Relaxed structures: InSe on PtSeS

In the stack, the two sheets are strained by up to about 3% to share a cell.

The stack (In6Pt4S4Se10), relaxed in r2SCAN+rVV10:
24
Lattice="7.0816 0 0 -3.5408 6.1328 0 0 0 25.3269" pbc="T T F"
Se 1.768 1.024 6.961
Se 5.31 1.02 6.962
Se 0.001 4.089 6.963
Se 3.544 4.088 6.961
Pt 0 0 8.356
Pt 3.539 0.001 8.357
Pt -1.77 3.066 8.357
Pt 1.772 3.068 8.356
S 0.009 2.044 9.604
S 3.543 2.045 9.617
S -1.773 5.105 9.613
S 1.762 5.117 9.61
Se 2.674 0.175 13.014
Se -0.881 2.216 13.027
Se 2.676 4.252 13.018
In 0.312 0.168 14.256
In 3.849 2.214 14.263
In 0.311 4.261 14.255
In 0.311 0.17 17.057
In 3.85 2.214 17.059
In 0.31 4.258 17.057
Se 2.67 0.168 18.298
Se -0.869 2.214 18.297
Se 2.67 4.259 18.298
